Relaxed crystal structures

Mg3N2 (R-3), relaxed in r2SCAN:
{"group": "R-3", "cell": {"a": 12.958, "c": 8.405}, "sites": [["Mg", "18f", 0.83, 0.0512, 0.9048], ["Mg", "18f", 0.062, 0.747, 0.2603], ["Mg", "18f", 0.8237, 0.8975, 0.6176], ["N", "18f", 0.8102, 0.8849, 0.3395], ["N", "18f", 0.9154, 0.2261, -0.0196]]}

CaMg5N4 (P63/mmc), relaxed in r2SCAN:
{"group": "P6_3/mmc", "cell": {"a": 3.563, "c": 24.969}, "sites": [["Ca", "2a", 0, 0, 0], ["Mg", "4f", "2/3", "1/3", 0.0864], ["Mg", "4f", "1/3", "2/3", 0.1574], ["Mg", "2d", "2/3", "1/3", 0.25], ["N", "4f", "1/3", "2/3", 0.0646], ["N", "4f", "2/3", "1/3", 0.1724]]}

CaMg4ZnN4 (P-31m), relaxed in r2SCAN:
{"group": "P-31m", "cell": {"a": 6.125, "c": 12.073}, "sites": [["Ca", "1a", 0, 0, 0], ["Ca", "2c", "1/3", "2/3", 0], ["Mg", "6k", 0.3453, 0, 0.1803], ["Mg", "6k", 0.6895, 0, 0.3228], ["Zn", "3g", 0.5, 0, 0.5], ["N", "6k", 0.673, 0, 0.134], ["N", "6k", 0.3529, 0, 0.3605]]}

CaMg4ZnN4 (P63/mmc), relaxed in r2SCAN:
{"group": "P6_3/mmc", "cell": {"a": 3.561, "c": 24.382}, "sites": [["Ca", "2a", 0, 0, 0], ["Mg", "4f", "2/3", "1/3", 0.0884], ["Mg", "4f", "1/3", "2/3", 0.1618], ["Zn", "2d", "2/3", "1/3", 0.25], ["N", "4f", "1/3", "2/3", 0.0663], ["N", "4f", "2/3", "1/3", 0.1755]]}

Mg2ZnN2 (I4/mmm), relaxed in r2SCAN:
{"group": "I4/mmm", "cell": {"a": 3.922, "c": 10.338}, "sites": [["Zn", "2a", 0, 0, 0], ["Mg", "4d", 0, 0.5, 0.25], ["N", "4e", 0, 0, 0.1752]]}

Cu3Mg5TaN6 (C2), relaxed in r2SCAN:
{"group": "C2", "cell": {"a": 16.823, "b": 5.624, "c": 5.9, "beta": 122.4}, "sites": [["Ta", "2a", 0, 0, 0], ["Mg", "2a", 0, 0.499, 0], ["Mg", "4c", 0.1733, -0.0055, 0.009], ["Mg", "4c", 0.1676, 0.4929, -0.0003], ["Cu", "2b", 0, 0.7682, 0.5], ["Cu", "4c", 0.158, 0.2213, 0.5042], ["N", "4c", 0.1037, 0.2343, 0.1363], ["N", "4c", 0.9482, 0.7626, 0.1373], ["N", "4c", 0.2753, 0.7417, 0.1322]]}

Mg3N2 (Amm2), relaxed in r2SCAN:
{"group": "Amm2", "cell": {"a": 3.408, "b": 4.004, "c": 10.385}, "sites": [["Mg", "2b", 0.5, 0, 0.1245], ["Mg", "2a", 0, 0, 0.5613], ["Mg", "2a", 0, 0, 0.823], ["N", "2a", 0, 0, 0.0137], ["N", "2b", 0.5, 0, 0.6992]]}

Ca2Mg6ZnN6 (P63/mmc), relaxed in r2SCAN:
{"group": "P6_3/mmc", "cell": {"a": 3.55, "c": 36.481}, "sites": [["Ca", "4e", 0, 0, 0.0827], ["Mg", "4f", "1/3", "2/3", 0.0232], ["Mg", "4f", "2/3", "1/3", 0.1419], ["Mg", "4f", "1/3", "2/3", 0.191], ["Zn", "2d", "2/3", "1/3", 0.25], ["N", "4f", "2/3", "1/3", 0.0385], ["N", "4f", "1/3", "2/3", 0.127], ["N", "4f", "2/3", "1/3", 0.2002]]}
